Relaxed surfaces of MgCd3 (P63/mmc)

Miller indices refer to the conventional cell with roughly a = 6.2 Å, c = 5.0 Å. A slab's termination, or an adsorbate's site, needn't be the most stable one. Unless it was free, the lattice is the bulk crystal's, which may come from another functional.

A (10-10) slab (12 Cd and 4 Mg atoms), relaxed in RPBE with the first 8 atoms held:
16
Lattice="5.0723 0 0 0 6.4942 0 0 0 23.7427" pbc="T T F"
Cd 1.268 0 9.986
Mg 1.268 3.247 9.997
Cd 3.804 1.633 10.928
Cd 3.804 4.861 10.928
Cd 1.268 1.633 12.814
Cd 1.268 4.861 12.814
Mg 3.804 3.247 13.746
Cd 3.804 0 13.757
Cd 1.268 1.601 7.217
Cd 1.268 4.893 7.217
Cd 3.804 3.247 7.801
Mg 3.804 0 7.995
Mg 1.268 0 15.748
Cd 1.268 3.247 15.941
Cd 3.804 1.601 16.526
Cd 3.804 4.893 16.526

A (10-10) slab (12 Cd and 4 Mg atoms), relaxed in RPBE with the first 8 atoms held:
16
Lattice="5.0723 0 0 0 6.4942 0 0 0 23.7427" pbc="T T F"
Cd 1.268 1.601 5.967
Cd 1.268 4.893 5.967
Cd 3.804 3.247 6.551
Mg 3.804 0 6.745
Cd 1.268 0 8.736
Mg 1.268 3.247 8.747
Cd 3.804 1.633 9.678
Cd 3.804 4.861 9.678
Cd 1.268 1.669 11.675
Cd 1.268 4.825 11.675
Cd 3.804 0 12.371
Mg 3.804 3.247 12.452
Mg 1.268 0 14.484
Cd 1.268 3.247 14.73
Cd 3.804 1.585 15.212
Cd 3.804 4.909 15.212

A (10-10) slab with O added as an adsorbate (24 Cd, 8 Mg and 1 O atoms), relaxed in RPBE with the first 16 atoms held:
33
Lattice="5.0723 6.4942 0 -5.0723 6.4942 0 0 0 23.7427" pbc="T T F"
Cd -3.804 4.893 5.967
Cd 1.268 4.893 5.967
Cd -3.804 8.095 5.967
Cd 1.268 8.095 5.967
Cd -1.268 3.247 6.551
Cd -1.268 9.741 6.551
Mg -1.268 6.494 6.745
Mg 3.804 6.494 6.745
Mg 1.268 3.247 8.747
Cd -3.804 6.494 8.736
Cd 1.268 6.494 8.736
Mg 1.268 9.741 8.747
Cd -1.268 1.633 9.678
Cd -1.268 4.861 9.678
Cd -1.268 8.127 9.678
Cd -1.268 11.355 9.678
Cd 1.249 1.65 11.84
Cd 1.287 4.846 11.836
Cd 1.287 8.144 11.84
Cd 1.249 11.341 11.836
Cd -1.268 6.494 12.222
Cd 3.804 6.495 12.413
Mg -1.268 3.286 12.554
Mg -1.268 9.703 12.555
Cd 1.268 3.254 14.664
Mg -3.105 6.502 14.72
Mg 0.569 6.502 14.72
Cd 1.268 9.748 14.664
Cd 3.804 5.098 15.249
Cd 3.804 7.9 15.256
O -1.268 6.5 15.528
Cd -1.268 4.212 15.865
Cd -1.268 8.789 15.869

A (10-10) slab with O added as an adsorbate (24 Cd, 8 Mg and 1 O atoms), relaxed in RPBE with the first 16 atoms held:
33
Lattice="5.0723 6.4942 0 -5.0723 6.4942 0 0 0 23.7427" pbc="T T F"
Cd -3.804 4.893 5.967
Cd 1.268 4.893 5.967
Cd -3.804 8.095 5.967
Cd 1.268 8.095 5.967
Cd -1.268 3.247 6.551
Cd -1.268 9.741 6.551
Mg -1.268 6.494 6.745
Mg 3.804 6.494 6.745
Mg 1.268 3.247 8.747
Cd -3.804 6.494 8.736
Cd 1.268 6.494 8.736
Mg 1.268 9.741 8.747
Cd -1.268 1.633 9.678
Cd -1.268 4.861 9.678
Cd -1.268 8.127 9.678
Cd -1.268 11.355 9.678
Cd 1.249 1.638 11.8
Cd 1.293 4.845 11.802
Cd 1.3 8.131 11.835
Cd 1.242 11.345 11.838
Cd -1.264 6.491 12.204
Cd 3.806 6.49 12.49
Mg -1.266 3.273 12.559
Mg -1.262 9.706 12.563
Cd 1.277 3.238 14.59
Cd 1.276 9.738 14.621
Mg -3.064 6.497 14.705
Mg 0.553 6.482 14.7
Cd -0.874 1.341 15.353
Cd 3.424 5.138 15.363
O -1.254 6.488 15.542
Cd -1.323 4.17 15.827
Cd -1.19 8.806 15.833

A (10-10) slab with O added as an adsorbate (24 Cd, 8 Mg and 1 O atoms), relaxed in RPBE with the first 16 atoms held:
33
Lattice="5.0723 6.4942 0 -5.0723 6.4942 0 0 0 23.7427" pbc="T T F"
Cd -3.804 4.893 5.967
Cd 1.268 4.893 5.967
Cd -3.804 8.095 5.967
Cd 1.268 8.095 5.967
Cd -1.268 3.247 6.551
Cd -1.268 9.741 6.551
Mg -1.268 6.494 6.745
Mg 3.804 6.494 6.745
Mg 1.268 3.247 8.747
Cd -3.804 6.494 8.736
Cd 1.268 6.494 8.736
Mg 1.268 9.741 8.747
Cd -1.268 1.633 9.678
Cd -1.268 4.861 9.678
Cd -1.268 8.127 9.678
Cd -1.268 11.355 9.678
Cd 1.314 4.782 11.602
Cd 1.314 8.207 11.602
Cd -3.726 4.898 11.904
Cd -3.726 8.09 11.904
Cd -1.137 6.494 12.444
Cd 3.863 6.494 12.372
Mg -1.197 3.251 12.486
Mg -1.197 9.737 12.486
Mg 1.493 6.494 14.337
Cd 1.493 3.286 14.624
Cd 1.493 9.703 14.624
Mg -3.608 6.494 14.98
Cd -1.057 1.586 15.258
Cd -1.057 11.402 15.258
Cd -0.904 4.724 15.371
Cd -0.904 8.265 15.371
O -1.995 6.494 16.01

A (10-10) slab (24 Cd and 8 Mg atoms), relaxed in RPBE with the first 16 atoms held:
32
Lattice="5.0723 6.4942 0 -5.0723 6.4942 0 0 0 23.7427" pbc="T T F"
Cd -3.804 4.893 5.967
Cd 1.268 4.893 5.967
Cd -3.804 8.095 5.967
Cd 1.268 8.095 5.967
Cd -1.268 3.247 6.551
Cd -1.268 9.741 6.551
Mg -1.268 6.494 6.745
Mg 3.804 6.494 6.745
Mg 1.268 3.247 8.747
Cd -3.804 6.494 8.736
Cd 1.268 6.494 8.736
Mg 1.268 9.741 8.747
Cd -1.268 1.633 9.678
Cd -1.268 4.861 9.678
Cd -1.268 8.127 9.678
Cd -1.268 11.355 9.678
Cd 1.268 1.667 11.742
Cd 1.268 4.828 11.742
Cd 1.268 8.161 11.742
Cd 1.268 11.321 11.741
Cd -1.269 6.494 12.431
Cd 3.804 6.494 12.432
Mg -1.268 3.248 12.539
Mg -1.268 9.741 12.539
Mg -3.805 6.492 14.547
Mg 1.268 6.492 14.547
Cd 1.268 3.245 14.798
Cd 1.267 9.74 14.797
Cd -1.269 4.907 15.333
Cd 3.805 4.908 15.328
Cd -1.268 8.077 15.332
Cd 3.803 8.078 15.327
